Relaxed crystal structures

GaTaO4 (I41/a), relaxed in r2SCAN:
{"group": "I4_1/a", "origin": 2, "cell": {"a": 4.848, "c": 10.175}, "sites": [["Ta", "4a", 0, 0.25, 0.125], ["Ga", "4b", 0, 0.25, 0.625], ["O", "16f", 0.1895, 0.0343, 0.2942]]}

HfVO4 (I41/a), relaxed in r2SCAN:
{"group": "I4_1/a", "origin": 2, "cell": {"a": 4.909, "c": 10.459}, "sites": [["Hf", "4a", 0, 0.25, 0.125], ["V", "4b", 0, 0.25, 0.625], ["O", "16f", 0.1771, 0.021, 0.2926]]}

TiGeO4 (I41/a), relaxed in r2SCAN:
{"group": "I4_1/a", "origin": 2, "cell": {"a": 4.692, "c": 10.321}, "sites": [["Ti", "4a", 0, 0.25, 0.125], ["Ge", "4b", 0, 0.25, 0.625], ["O", "16f", 0.1936, 0.0227, 0.2949]]}

FeTaO4 (I41/a), relaxed in r2SCAN:
{"group": "I4_1/a", "origin": 2, "cell": {"a": 4.899, "c": 10.164}, "sites": [["Ta", "4a", 0, 0.25, 0.125], ["Fe", "4b", 0, 0.25, 0.625], ["O", "16f", 0.1954, 0.0352, 0.2934]]}

GaNbO4 (I41/a), relaxed in r2SCAN:
{"group": "I4_1/a", "origin": 2, "cell": {"a": 4.836, "c": 10.306}, "sites": [["Nb", "4a", 0, 0.25, 0.125], ["Ga", "4b", 0, 0.25, 0.625], ["O", "16f", 0.1958, 0.0313, 0.2952]]}

GaMoO4 (I41/a), relaxed in r2SCAN:
{"group": "I4_1/a", "origin": 2, "cell": {"a": 4.848, "c": 9.869}, "sites": [["Mo", "4a", 0, 0.25, 0.125], ["Ga", "4b", 0, 0.25, 0.625], ["O", "16f", 0.1794, 0.035, 0.2859]]}

GaSbO4 (I41/a), relaxed in r2SCAN:
{"group": "I4_1/a", "origin": 2, "cell": {"a": 4.82, "c": 10.731}, "sites": [["Sb", "4a", 0, 0.25, 0.125], ["Ga", "4b", 0, 0.25, 0.625], ["O", "16f", 0.212, 0.0205, 0.2955]]}

AlTaO4 (I41/a), relaxed in PBEsol:
{"group": "I4_1/a", "origin": 2, "cell": {"a": 4.769, "c": 10.075}, "sites": [["Ta", "4a", 0, 0.25, 0.125], ["Al", "4b", 0, 0.25, 0.625], ["O", "16f", 0.1849, 0.0281, 0.2947]]}

GaTaO4 (I41/a), relaxed in PBEsol:
{"group": "I4_1/a", "origin": 2, "cell": {"a": 4.852, "c": 10.121}, "sites": [["Ta", "4a", 0, 0.25, 0.125], ["Ga", "4b", 0, 0.25, 0.625], ["O", "16f", 0.1884, 0.0354, 0.2932]]}

TiSiO4 (I41/a), relaxed in r2SCAN:
{"group": "I4_1/a", "origin": 2, "cell": {"a": 4.56, "c": 10.224}, "sites": [["Ti", "4a", 0, 0.25, 0.125], ["Si", "4b", 0, 0.25, 0.625], ["O", "16f", 0.177, 0.0161, 0.2989]]}

GaAlTa2O8 (I-4), relaxed in r2SCAN:
{"group": "I-4", "cell": {"a": 4.805, "c": 10.16}, "sites": [["Ta", "2a", 0, 0, 0], ["Ta", "2d", 0, 0.5, 0.75], ["Ga", "2b", 0, 0, 0.5], ["Al", "2c", 0, 0.5, 0.25], ["O", "8g", 0.187, 0.7747, 0.1711], ["O", "8g", 0.8122, 0.7129, 0.581]]}
